Relaxed structures from a DFT study of an adatom of Pd on free-standing monolayer 1T-HfS2

They can include metastable forms and reference structures, such as a clean host or a free molecule. Learned potentials proposed many of the starting structures, and made any amorphous part.

A slab (Hf36PdS72, charge +2, net moment 2 μB), relaxed in r2SCAN+rVV10:
109
Lattice="21.7999 0 0 -10.8999 18.8793 0 0 0 19" pbc="T T F"
S 1.858 1.073 7.492
S 19.943 1.073 7.492
S 10.9 16.735 7.492
S 5.491 1.083 7.595
S 9.09 1.067 7.641
S 12.711 1.067 7.641
S 16.31 1.083 7.594
S 0.001 4.178 7.588
S 3.683 4.214 7.595
S 18.118 4.214 7.594
S -1.828 7.336 7.605
S 1.829 7.336 7.605
S 5.469 7.339 7.641
S 16.332 7.339 7.641
S -3.646 10.481 7.614
S 0 10.485 7.598
S 3.647 10.481 7.614
S 7.279 10.474 7.641
S 14.522 10.475 7.641
S -5.461 13.628 7.605
S -1.82 13.637 7.598
S 1.82 13.637 7.598
S 5.462 13.628 7.604
S 9.093 13.583 7.594
S 12.708 13.584 7.595
S -7.281 16.791 7.588
S -3.632 16.795 7.605
S 0 16.797 7.614
S 3.633 16.795 7.604
S 7.282 16.791 7.588
S 7.284 4.205 7.658
S 10.9 4.204 7.672
S 14.517 4.205 7.657
S 9.091 7.338 7.672
S 12.71 7.338 7.671
S 10.901 10.47 7.657
Hf 0.001 0 8.705
Hf 3.709 0.034 8.955
Hf 18.092 0.034 8.955
Hf 1.884 3.196 8.955
Hf 19.917 3.195 8.955
Hf 0 6.314 9.023
Hf -1.814 9.449 9.035
Hf 1.815 9.449 9.035
Hf -3.624 12.584 9.035
Hf 0 12.586 9.032
Hf 3.625 12.584 9.034
Hf -5.432 15.723 9.024
Hf -1.81 15.726 9.035
Hf 1.811 15.726 9.034
Hf 5.433 15.723 9.023
Hf 9.075 15.651 8.955
Hf 12.726 15.651 8.956
Hf 10.9 0 9.071
Hf 5.491 3.17 9.091
Hf 9.096 3.153 9.107
Hf 12.705 3.154 9.107
Hf 16.309 3.17 9.09
Hf -3.645 6.323 9.063
Hf 3.646 6.323 9.064
Hf 7.279 6.301 9.108
Hf 10.9 6.293 9.122
Hf 14.522 6.301 9.107
Hf -5.449 9.44 9.071
Hf 5.45 9.44 9.071
Hf 9.083 9.426 9.107
Hf 12.717 9.426 9.107
Hf 10.9 12.539 9.091
Hf -7.247 12.561 9.063
Hf 7.247 12.561 9.063
Hf -3.601 18.875 9.064
Hf 3.602 18.875 9.063
S 0 2.092 10.411
S 3.6 2.079 10.44
S 18.2 2.079 10.439
S 10.9 14.723 10.44
S -9.089 17.834 10.41
S 9.089 17.834 10.411
S 7.258 2.084 10.52
S 10.901 2.083 10.533
S 14.543 2.084 10.519
S -1.808 5.211 10.453
S 1.809 5.211 10.453
S 5.434 5.244 10.52
S 9.079 5.242 10.55
S 12.722 5.242 10.549
S 16.367 5.244 10.519
S -3.618 8.393 10.497
S 0 8.38 10.471
S 3.619 8.394 10.497
S 7.254 8.399 10.533
S 10.9 8.397 10.549
S 14.547 8.399 10.533
S -5.44 11.549 10.497
S -1.814 11.539 10.473
S 1.815 11.539 10.472
S 5.441 11.549 10.497
S 9.076 11.552 10.52
S 12.725 11.552 10.52
S -7.291 14.708 10.453
S -3.643 14.69 10.471
S 0.001 14.682 10.472
S 3.644 14.69 10.47
S 7.292 14.708 10.453
S -5.482 17.84 10.453
S -1.821 17.817 10.497
S 1.823 17.817 10.497
S 5.483 17.84 10.452
Pd 0 0.001 11.508

A slab (Hf36PdS72, charge +2, net moment 2 μB), relaxed in r2SCAN+rVV10:
109
Lattice="21.7999 0 0 -10.8999 18.8793 0 0 0 19" pbc="T T F"
S 1.786 1.034 7.724
S 16.385 1.034 7.725
S 5.44 1.053 7.689
S 9.086 1.054 7.676
S 12.731 1.053 7.69
S -0.028 4.176 7.725
S 3.647 4.204 7.67
S 7.266 4.198 7.684
S 10.904 4.198 7.684
S 14.524 4.203 7.671
S 18.199 4.176 7.725
S -1.815 7.326 7.697
S 1.815 7.331 7.69
S 5.452 7.341 7.684
S 9.085 7.343 7.686
S 12.719 7.34 7.684
S 16.355 7.331 7.69
S -3.629 10.483 7.672
S 0 10.484 7.672
S 3.639 10.488 7.676
S 7.271 10.491 7.684
S 10.9 10.491 7.684
S 14.532 10.488 7.676
S -5.452 13.641 7.671
S -1.815 13.636 7.664
S 1.823 13.641 7.672
S 5.461 13.645 7.69
S 9.085 13.623 7.67
S 12.71 13.645 7.689
S -7.279 16.791 7.696
S -3.637 16.784 7.672
S 0.009 16.784 7.672
S 3.65 16.791 7.698
S 7.271 16.82 7.725
S 10.899 16.819 7.724
S 19.985 1.05 7.795
Hf 5.481 3.145 9.137
Hf 9.085 3.148 9.117
Hf 12.69 3.145 9.137
Hf 1.883 3.185 9.07
Hf 16.289 3.184 9.071
Hf -3.638 6.314 9.14
Hf 0.008 6.314 9.14
Hf 3.647 6.321 9.137
Hf 7.275 6.298 9.129
Hf 10.896 6.298 9.129
Hf 14.524 6.32 9.137
Hf -1.815 9.447 9.115
Hf 5.452 9.441 9.117
Hf 9.085 9.434 9.129
Hf 12.719 9.441 9.117
Hf -5.444 9.451 9.107
Hf 1.814 9.452 9.107
Hf -7.253 12.586 9.107
Hf -3.628 12.589 9.102
Hf -0.002 12.59 9.102
Hf 3.624 12.586 9.107
Hf 7.252 12.564 9.137
Hf 10.919 12.564 9.137
Hf -9.067 15.718 9.14
Hf -5.442 15.73 9.114
Hf -1.815 15.729 9.103
Hf 1.813 15.731 9.115
Hf 5.438 15.718 9.141
Hf 9.085 15.661 9.07
Hf -7.243 18.876 9.139
Hf -3.624 18.871 9.107
Hf -0.005 18.871 9.107
Hf 3.615 18.876 9.141
Hf -1.814 3.175 9.189
Hf -10.874 18.867 9.188
Hf 7.245 18.867 9.19
S -5.445 11.541 10.545
S -1.815 11.542 10.544
S 1.815 11.54 10.545
S -3.629 14.683 10.544
S -0.001 14.683 10.544
S -1.815 17.828 10.545
S 3.634 2.111 10.557
S 7.274 2.091 10.559
S 10.897 2.091 10.56
S 14.536 2.111 10.558
S 1.828 5.238 10.557
S 5.453 5.246 10.56
S 9.085 5.241 10.56
S 12.717 5.246 10.561
S 16.342 5.239 10.558
S -1.815 5.253 10.602
S -3.633 8.4 10.561
S 0.003 8.4 10.561
S 3.631 8.4 10.559
S 7.265 8.394 10.56
S 10.905 8.394 10.56
S 14.539 8.4 10.559
S 5.443 11.538 10.56
S 9.085 11.537 10.56
S 12.728 11.538 10.559
S -7.259 14.68 10.561
S 3.629 14.68 10.562
S 7.28 14.68 10.558
S 10.891 14.68 10.557
S -9.075 17.828 10.601
S -5.441 17.829 10.561
S 1.811 17.829 10.562
S 5.446 17.828 10.603
S 0.117 2.165 10.676
S 18.054 2.166 10.677
S 9.086 17.699 10.676
Pd 19.986 1.05 11.336

A slab (Hf36PdS72, charge +2), relaxed in r2SCAN+rVV10:
109
Lattice="21.7999 0 0 -10.8999 18.8793 0 0 0 19" pbc="T T F"
S 1.786 1.029 7.74
S 5.441 1.046 7.704
S 9.086 1.047 7.693
S 12.731 1.046 7.707
S 16.387 1.027 7.746
S -0.032 4.175 7.742
S 3.643 4.198 7.686
S 7.268 4.192 7.694
S 10.906 4.192 7.696
S 14.529 4.197 7.69
S 18.203 4.174 7.746
S -1.815 7.326 7.718
S 1.812 7.33 7.703
S 5.452 7.338 7.692
S 9.087 7.338 7.693
S 12.722 7.337 7.695
S 16.359 7.33 7.707
S -3.628 10.482 7.694
S -0.002 10.482 7.693
S 3.636 10.486 7.69
S 7.27 10.487 7.691
S 10.903 10.487 7.693
S 14.536 10.485 7.692
S -5.45 13.638 7.693
S -1.815 13.633 7.689
S 1.82 13.638 7.693
S 5.457 13.643 7.702
S 9.085 13.623 7.686
S 12.714 13.643 7.703
S -7.277 16.786 7.715
S -3.637 16.779 7.693
S 0.008 16.779 7.694
S 3.648 16.787 7.717
S 7.268 16.819 7.742
S 10.901 16.817 7.741
S 19.985 1.047 7.807
Hf 5.473 3.142 9.145
Hf 9.085 3.145 9.13
Hf 12.697 3.142 9.149
Hf 1.865 3.172 9.094
Hf 16.306 3.171 9.098
Hf 3.644 6.311 9.144
Hf 7.273 6.294 9.135
Hf 10.898 6.294 9.138
Hf 14.527 6.311 9.149
Hf -5.444 9.446 9.129
Hf -1.814 9.442 9.138
Hf 1.816 9.446 9.125
Hf 5.452 9.437 9.126
Hf 9.085 9.432 9.134
Hf 12.718 9.438 9.128
Hf -7.255 12.583 9.126
Hf -3.628 12.586 9.127
Hf -0.001 12.586 9.126
Hf 3.626 12.582 9.124
Hf 7.256 12.567 9.143
Hf 10.915 12.567 9.144
Hf -5.444 15.728 9.137
Hf -1.814 15.727 9.127
Hf 1.814 15.728 9.137
Hf 9.084 15.676 9.093
Hf -3.626 18.87 9.127
Hf -0.004 18.87 9.129
Hf -1.814 3.163 9.224
Hf -3.637 6.306 9.161
Hf 0.008 6.307 9.158
Hf -9.071 15.718 9.156
Hf 5.441 15.717 9.156
Hf -10.883 18.868 9.217
Hf -7.25 18.874 9.156
Hf 3.62 18.874 9.16
Hf 7.254 18.867 9.224
S 3.64 2.107 10.573
S 7.273 2.091 10.572
S 10.897 2.091 10.574
S 14.531 2.106 10.577
S 1.833 5.242 10.573
S 5.455 5.244 10.57
S 9.085 5.24 10.569
S 12.716 5.243 10.573
S 16.34 5.241 10.577
S -1.812 5.253 10.625
S -3.633 8.396 10.583
S 0.006 8.396 10.58
S 3.635 8.396 10.57
S 7.267 8.389 10.567
S 10.904 8.39 10.569
S 14.536 8.396 10.574
S -5.447 11.537 10.567
S -1.814 11.539 10.568
S 1.818 11.536 10.565
S 5.446 11.532 10.57
S 9.085 11.531 10.569
S 12.725 11.533 10.571
S -7.261 14.676 10.58
S -3.629 14.68 10.568
S -0.001 14.68 10.568
S 3.631 14.674 10.579
S 7.276 14.669 10.572
S 10.894 14.671 10.572
S -9.072 17.823 10.62
S -5.441 17.827 10.58
S -1.815 17.826 10.567
S 1.812 17.826 10.582
S 5.444 17.82 10.624
S 0.128 2.167 10.69
S 18.044 2.168 10.69
S 9.087 17.681 10.692
Pd 19.987 1.045 11.314

A slab (Hf36PdS72), relaxed in r2SCAN+rVV10:
109
Lattice="21.7999 0 0 -10.8999 18.8793 0 0 0 19" pbc="T T F"
S 5.432 1.035 7.714
S 9.084 1.034 7.689
S 12.735 1.035 7.714
S 3.623 4.19 7.701
S 7.261 4.187 7.669
S 10.906 4.187 7.669
S 14.544 4.191 7.7
S -1.816 7.328 7.75
S 1.794 7.335 7.714
S 5.439 7.343 7.669
S 9.084 7.343 7.653
S 12.728 7.343 7.669
S 16.373 7.335 7.714
S -3.624 10.489 7.714
S -0.008 10.489 7.713
S 3.62 10.497 7.689
S 7.262 10.499 7.669
S 10.906 10.499 7.669
S 14.547 10.497 7.69
S -5.446 13.644 7.714
S -1.816 13.636 7.712
S 1.814 13.644 7.713
S 9.084 13.648 7.7
S 5.446 13.66 7.714
S 12.721 13.659 7.714
S -7.279 16.79 7.75
S -3.638 16.776 7.713
S 0.005 16.776 7.713
S 3.646 16.79 7.749
S 1.772 1.022 7.796
S 16.395 1.022 7.795
S -0.046 4.171 7.796
S 18.214 4.172 7.795
S 7.265 16.836 7.795
S 10.903 16.836 7.795
S 19.984 1.05 7.874
Hf 7.268 -0.001 9.138
Hf 10.899 -0.001 9.138
Hf 5.457 3.145 9.132
Hf 9.084 3.149 9.103
Hf 12.711 3.146 9.132
Hf 1.832 3.156 9.145
Hf 16.336 3.155 9.143
Hf 3.635 6.3 9.132
Hf 7.268 6.295 9.092
Hf 10.899 6.295 9.092
Hf 14.533 6.3 9.132
Hf -5.449 9.442 9.139
Hf 1.816 9.443 9.138
Hf 5.451 9.44 9.102
Hf 9.084 9.44 9.092
Hf 12.717 9.44 9.103
Hf -7.264 12.587 9.139
Hf -3.632 12.588 9.15
Hf -0.001 12.588 9.149
Hf 3.632 12.588 9.138
Hf 7.262 12.583 9.131
Hf 10.905 12.582 9.132
Hf -1.816 15.733 9.149
Hf 9.084 15.715 9.143
Hf 3.635 0.007 9.191
Hf 14.531 0.007 9.189
Hf 0.006 6.293 9.19
Hf 18.161 6.293 9.19
Hf -1.817 9.438 9.163
Hf -5.452 15.735 9.163
Hf 1.819 15.735 9.162
Hf 5.454 15.73 9.19
Hf 12.713 15.728 9.19
Hf 18.174 0.004 9.332
Hf 21.795 0.003 9.334
Hf 19.984 3.141 9.333
S 9.083 5.251 10.532
S 7.272 8.389 10.532
S 10.895 8.389 10.532
S 3.671 2.116 10.597
S 7.28 2.107 10.56
S 10.887 2.107 10.56
S 14.497 2.117 10.595
S 1.851 5.268 10.597
S 5.466 5.255 10.551
S 12.701 5.254 10.551
S 16.317 5.268 10.596
S -3.642 8.408 10.601
S 0.01 8.408 10.601
S 3.647 8.399 10.56
S 14.52 8.399 10.56
S -5.453 11.537 10.579
S -1.816 11.543 10.59
S 1.82 11.537 10.579
S 5.451 11.523 10.559
S 9.084 11.52 10.55
S 12.716 11.523 10.56
S 7.264 14.644 10.595
S 10.903 14.644 10.596
S -7.257 14.669 10.601
S -3.628 14.682 10.59
S -0.004 14.682 10.59
S 3.624 14.669 10.601
S -5.431 17.831 10.601
S -1.816 17.835 10.579
S 1.798 17.832 10.601
S 0.15 2.185 10.736
S 18.017 2.185 10.735
S -1.817 5.284 10.674
S 9.084 17.659 10.735
S -9.049 17.812 10.675
S 5.417 17.812 10.673
Pd 19.983 1.05 11.347

A slab (Hf36PdS72, charge +1, net moment 1 μB), relaxed in r2SCAN+rVV10:
109
Lattice="21.7999 0 0 -10.8999 18.8793 0 0 0 19" pbc="T T F"
S 5.436 1.044 7.712
S 9.085 1.044 7.699
S 12.733 1.045 7.714
S -0.036 4.182 7.74
S 3.637 4.197 7.686
S 7.264 4.186 7.69
S 10.908 4.186 7.693
S 14.533 4.196 7.69
S 18.205 4.181 7.743
S -1.816 7.334 7.716
S 1.808 7.336 7.696
S 5.449 7.335 7.679
S 9.087 7.331 7.678
S 12.722 7.334 7.685
S 16.36 7.335 7.702
S -3.628 10.49 7.693
S -0.005 10.49 7.691
S 3.629 10.49 7.678
S 7.267 10.485 7.671
S 10.904 10.485 7.674
S 14.539 10.49 7.684
S -5.449 13.644 7.696
S -1.817 13.639 7.693
S 1.816 13.644 7.693
S 5.45 13.648 7.693
S 9.085 13.624 7.676
S 12.718 13.649 7.697
S -7.279 16.791 7.724
S -3.638 16.781 7.701
S 0.006 16.782 7.701
S 3.646 16.791 7.722
S 7.268 16.822 7.748
S 1.778 1.028 7.757
S 16.39 1.027 7.756
S 19.985 1.045 7.82
S 10.898 16.822 7.752
Hf 5.467 3.144 9.145
Hf 9.084 3.146 9.128
Hf 1.855 3.175 9.097
Hf 16.313 3.173 9.096
Hf 3.639 6.313 9.135
Hf 7.27 6.296 9.121
Hf 10.898 6.296 9.126
Hf 14.53 6.314 9.142
Hf -5.445 9.448 9.124
Hf -1.815 9.445 9.136
Hf 1.816 9.448 9.119
Hf 5.452 9.438 9.106
Hf 9.084 9.434 9.109
Hf 12.717 9.439 9.112
Hf -7.26 12.584 9.123
Hf -3.63 12.589 9.13
Hf -0.001 12.589 9.128
Hf 3.628 12.584 9.118
Hf 7.257 12.568 9.122
Hf 10.91 12.568 9.125
Hf -5.449 15.731 9.144
Hf -1.816 15.73 9.135
Hf 1.817 15.73 9.142
Hf 9.083 15.677 9.099
Hf -3.631 18.872 9.134
Hf -0.002 18.872 9.135
Hf 3.64 -0.001 9.168
Hf 12.7 3.144 9.15
Hf -1.813 3.165 9.233
Hf -3.637 6.306 9.157
Hf 0.008 6.309 9.154
Hf 5.445 15.717 9.156
Hf 12.721 15.719 9.159
Hf -10.895 18.868 9.247
Hf 3.627 18.877 9.167
Hf 7.263 18.864 9.245
S 7.268 8.391 10.548
S 9.084 11.525 10.549
S 3.635 2.115 10.579
S 7.271 2.097 10.574
S 10.896 2.095 10.575
S 14.537 2.113 10.58
S 5.455 5.249 10.562
S 9.084 5.244 10.559
S 12.715 5.248 10.567
S 16.336 5.25 10.571
S -1.813 5.264 10.624
S 1.837 5.256 10.568
S -3.635 8.402 10.578
S 0.007 8.402 10.576
S 3.639 8.401 10.557
S 10.901 8.391 10.551
S 14.531 8.4 10.564
S -5.45 11.538 10.564
S -1.815 11.542 10.569
S 1.819 11.537 10.561
S 5.448 11.527 10.553
S 12.72 11.529 10.558
S -7.263 14.672 10.581
S -3.631 14.682 10.573
S 0 14.682 10.572
S 3.631 14.67 10.578
S 7.269 14.651 10.566
S 10.896 14.655 10.569
S -9.071 17.816 10.632
S -5.443 17.829 10.587
S -1.816 17.829 10.573
S 1.812 17.827 10.587
S 5.441 17.813 10.631
S 0.117 2.183 10.686
S 18.06 2.174 10.683
S 9.081 17.654 10.702
Pd 19.989 1.031 11.329

A slab (Hf36PdS72, charge +1, net moment 1 μB), relaxed in r2SCAN+rVV10:
109
Lattice="21.7999 0 0 -10.8999 18.8793 0 0 0 19" pbc="T T F"
S 1.836 1.058 7.502
S 19.954 1.067 7.532
S -0.013 4.188 7.549
S 3.67 4.209 7.531
S 1.817 7.343 7.533
S 5.469 7.341 7.547
S -0.009 10.49 7.539
S 3.636 10.486 7.532
S 7.278 10.474 7.548
S -1.829 13.64 7.55
S 1.809 13.64 7.536
S 5.449 13.632 7.53
S 9.091 13.601 7.537
S 7.264 16.793 7.542
S 10.903 16.758 7.508
S 5.474 1.069 7.551
S 9.088 1.058 7.577
S 12.717 1.061 7.583
S 16.341 1.064 7.583
S 7.285 4.198 7.573
S 10.911 4.197 7.596
S 14.539 4.194 7.608
S 18.152 4.196 7.587
S -1.831 7.339 7.559
S 9.1 7.336 7.578
S 12.724 7.336 7.6
S 16.343 7.337 7.591
S -3.647 10.487 7.565
S 10.909 10.477 7.58
S 14.529 10.483 7.585
S -5.464 13.638 7.569
S 12.712 13.61 7.562
S -7.289 16.792 7.578
S -3.643 16.79 7.564
S -0.007 16.793 7.558
S 3.627 16.794 7.551
Hf 21.788 0.003 8.8
Hf 1.855 3.187 8.928
Hf 9.061 15.686 8.937
Hf 3.687 0.037 8.951
Hf 7.289 0.002 9.009
Hf 10.903 0.001 9.011
Hf 12.715 3.149 9.041
Hf -1.838 3.181 8.996
Hf 5.476 3.17 9.01
Hf 9.094 3.153 9.026
Hf -3.637 6.308 9.022
Hf 0.006 6.313 8.976
Hf 3.643 6.314 8.973
Hf 7.276 6.301 9.006
Hf 10.903 6.293 9.036
Hf 14.531 6.293 9.045
Hf -5.449 9.438 9.019
Hf -1.816 9.447 8.985
Hf 1.817 9.448 8.965
Hf 5.45 9.44 8.977
Hf 9.082 9.431 9.01
Hf 12.717 9.43 9.034
Hf -7.256 12.568 9.019
Hf -3.631 12.587 8.992
Hf -0.002 12.588 8.975
Hf 3.626 12.582 8.964
Hf 7.253 12.57 8.972
Hf 10.891 12.555 9.018
Hf -5.443 15.73 9.002
Hf -1.816 15.731 8.989
Hf 1.81 15.729 8.979
Hf 5.433 15.719 8.969
Hf 12.711 15.672 8.965
Hf 3.618 18.875 9.012
Hf 7.227 18.875 8.991
Hf 16.338 3.152 9.053
S 3.619 2.104 10.405
S 7.262 2.099 10.449
S 18.195 2.079 10.446
S 0.052 2.153 10.415
S -1.799 5.247 10.436
S 1.829 5.248 10.398
S 5.443 5.255 10.433
S -3.62 8.4 10.448
S 0.008 8.394 10.414
S 3.629 8.397 10.41
S 7.256 8.397 10.437
S -5.444 11.545 10.449
S -1.813 11.541 10.423
S 1.816 11.538 10.407
S 5.441 11.539 10.41
S 9.067 11.54 10.437
S -7.283 14.694 10.433
S -3.637 14.688 10.433
S -0.001 14.68 10.42
S 3.633 14.677 10.41
S 7.263 14.673 10.399
S 10.886 14.699 10.414
S -9.057 17.829 10.428
S -5.463 17.845 10.425
S -1.819 17.824 10.442
S 1.815 17.816 10.44
S 5.451 17.812 10.429
S 9.051 17.766 10.411
S 10.898 2.089 10.463
S 14.536 2.083 10.471
S 9.077 5.247 10.46
S 12.717 5.243 10.478
S 16.363 5.247 10.475
S 10.893 8.395 10.464
S 14.54 8.397 10.47
S 12.713 11.543 10.457
Pd 0.032 0.001 11.498

A slab (Hf36PdS72, charge +2, net moment 2 μB), relaxed in HSE06:
109
Lattice="21.8967 0 0 -10.9484 18.9631 0 0 0 19" pbc="T T F"
S 20.072 1.053 7.448
S 1.854 1.092 7.501
S 16.394 1.092 7.501
S 0.048 4.22 7.501
S 18.2 4.22 7.5
S -1.824 7.375 7.54
S 7.318 16.812 7.501
S 10.93 16.812 7.501
S -7.298 16.856 7.541
S 3.649 16.856 7.541
S 5.491 1.083 7.583
S 9.124 1.08 7.6
S 12.757 1.083 7.583
S 3.707 4.247 7.574
S 7.307 4.232 7.645
S 10.941 4.232 7.644
S 14.541 4.247 7.573
S 1.859 7.374 7.583
S 5.494 7.372 7.645
S 12.754 7.372 7.643
S 16.389 7.374 7.582
S -3.658 10.532 7.559
S 0.01 10.531 7.56
S 3.673 10.522 7.6
S 7.311 10.52 7.645
S 10.936 10.52 7.644
S 14.575 10.522 7.599
S 9.124 13.63 7.575
S -5.482 13.69 7.56
S -1.824 13.696 7.556
S 1.833 13.69 7.56
S 5.492 13.666 7.583
S 12.756 13.667 7.583
S -3.648 16.866 7.56
S -0.001 16.866 7.56
S 9.124 7.375 7.674
Hf -1.824 3.219 8.789
Hf -10.898 18.934 8.791
Hf 7.249 18.934 8.79
Hf 1.939 3.226 8.91
Hf 16.309 3.226 8.909
Hf 9.124 15.672 8.91
Hf -3.656 6.354 8.97
Hf 0.007 6.354 8.971
Hf -5.47 9.496 9.004
Hf -1.824 9.495 8.979
Hf 1.821 9.496 9.005
Hf -7.284 12.638 9.005
Hf -3.644 12.645 8.989
Hf -0.004 12.645 8.989
Hf 3.635 12.638 9.005
Hf -9.098 15.781 8.971
Hf -5.463 15.796 8.979
Hf -1.824 15.797 8.99
Hf 1.814 15.796 8.98
Hf 5.449 15.78 8.972
Hf -7.267 18.953 8.972
Hf -3.639 18.953 9.006
Hf -0.01 18.953 9.005
Hf 3.618 18.953 8.971
Hf 5.521 3.157 9.073
Hf 9.124 3.162 9.069
Hf 12.727 3.157 9.072
Hf 7.307 6.326 9.111
Hf 10.941 6.326 9.11
Hf 3.67 6.364 9.073
Hf 14.578 6.364 9.071
Hf 5.476 9.481 9.069
Hf 9.124 9.472 9.111
Hf 12.772 9.481 9.068
Hf 7.273 12.604 9.073
Hf 10.976 12.604 9.072
S -1.825 5.21 10.348
S -9.174 17.939 10.349
S 5.525 17.939 10.349
S -0.047 2.08 10.366
S 3.606 2.103 10.416
S 14.642 2.103 10.415
S 18.296 2.08 10.365
S 1.799 5.233 10.416
S 16.448 5.233 10.415
S -3.638 8.413 10.421
S -0.012 8.413 10.422
S -5.464 11.594 10.437
S -1.824 11.584 10.42
S 1.816 11.594 10.437
S -7.306 14.767 10.422
S -3.653 14.751 10.421
S 0.005 14.752 10.421
S 3.657 14.767 10.422
S 7.317 14.789 10.416
S 10.931 14.789 10.416
S -5.493 17.907 10.423
S -1.824 17.899 10.438
S 1.844 17.907 10.422
S 9.124 17.965 10.366
S 7.297 2.081 10.488
S 10.951 2.081 10.488
S 5.457 5.258 10.506
S 9.124 5.252 10.53
S 12.791 5.258 10.505
S 3.626 8.44 10.488
S 7.286 8.436 10.53
S 10.963 8.436 10.529
S 14.622 8.439 10.487
S 5.452 11.604 10.488
S 9.124 11.609 10.506
S 12.796 11.604 10.487
Pd 20.073 1.054 11.552

A slab (Hf36PdS72, charge +2, net moment 2 μB), relaxed in HSE06:
109
Lattice="21.8967 0 0 -10.9484 18.9631 0 0 0 19" pbc="T T F"
S 20.013 1.091 7.45
S 10.949 16.789 7.444
S 1.885 1.091 7.45
S 5.523 1.095 7.581
S 9.13 1.073 7.634
S 12.767 1.073 7.634
S 16.375 1.095 7.58
S 0 4.188 7.595
S 3.707 4.237 7.586
S 18.19 4.237 7.587
S -1.834 7.365 7.608
S 1.834 7.365 7.607
S 5.492 7.369 7.638
S 16.405 7.37 7.64
S -3.661 10.526 7.61
S 0 10.529 7.595
S 3.661 10.526 7.608
S 7.311 10.519 7.633
S 10.949 10.509 7.648
S 14.586 10.519 7.635
S 9.134 13.633 7.575
S 12.764 13.633 7.576
S -5.486 13.691 7.598
S -1.828 13.696 7.59
S 1.828 13.696 7.589
S 5.487 13.69 7.596
S -7.322 16.871 7.584
S -3.652 16.87 7.598
S 0 16.871 7.604
S 3.652 16.87 7.596
S 7.323 16.871 7.583
S 7.319 4.226 7.653
S 10.949 4.224 7.668
S 14.578 4.227 7.653
S 9.132 7.369 7.668
S 12.766 7.369 7.668
Hf 0 0 8.612
Hf 3.737 0.049 8.928
Hf 18.161 0.049 8.927
Hf 1.911 3.211 8.934
Hf 19.987 3.211 8.934
Hf 9.123 15.703 8.922
Hf 12.775 15.703 8.923
Hf 0 6.336 9.025
Hf -1.821 9.49 9.029
Hf 1.822 9.49 9.028
Hf -3.64 12.641 9.023
Hf 0 12.642 9.023
Hf 3.641 12.641 9.021
Hf 7.277 12.613 9.049
Hf -5.46 15.795 9.014
Hf -1.819 15.796 9.021
Hf 1.82 15.796 9.02
Hf 5.461 15.795 9.012
Hf 10.949 -0.001 9.056
Hf 5.526 3.19 9.081
Hf 9.139 3.167 9.1
Hf 12.758 3.167 9.1
Hf 16.372 3.19 9.081
Hf 7.313 6.331 9.101
Hf 10.949 6.321 9.118
Hf 14.585 6.331 9.102
Hf -3.663 6.355 9.062
Hf 3.664 6.355 9.06
Hf -5.473 9.482 9.062
Hf 5.474 9.482 9.059
Hf 9.122 9.465 9.097
Hf 12.775 9.465 9.098
Hf -7.276 12.613 9.052
Hf 10.949 12.583 9.073
Hf -3.613 18.958 9.053
Hf 3.613 18.958 9.052
S 0 2.038 10.357
S 3.619 2.087 10.421
S 18.278 2.086 10.421
S -1.819 5.222 10.442
S 1.821 5.222 10.441
S -7.335 14.777 10.43
S 7.336 14.776 10.428
S 10.948 14.786 10.413
S -9.181 17.941 10.351
S -5.515 17.926 10.432
S 5.516 17.926 10.431
S 9.181 17.94 10.35
S 7.292 2.093 10.508
S 10.949 2.089 10.52
S 14.606 2.092 10.507
S 5.46 5.267 10.511
S 9.119 5.264 10.54
S 12.778 5.264 10.54
S 16.437 5.266 10.511
S -3.636 8.432 10.489
S 0.001 8.415 10.463
S 3.637 8.433 10.487
S 7.286 8.438 10.521
S 10.948 8.436 10.538
S 14.611 8.438 10.523
S -5.465 11.601 10.483
S -1.823 11.592 10.46
S 1.824 11.592 10.458
S 5.466 11.601 10.481
S 9.117 11.604 10.503
S 12.78 11.604 10.504
S 0.001 14.748 10.456
S -3.662 14.757 10.455
S 3.663 14.757 10.453
S -1.829 17.895 10.481
S 1.83 17.895 10.48
Pd 10.948 18.959 11.556
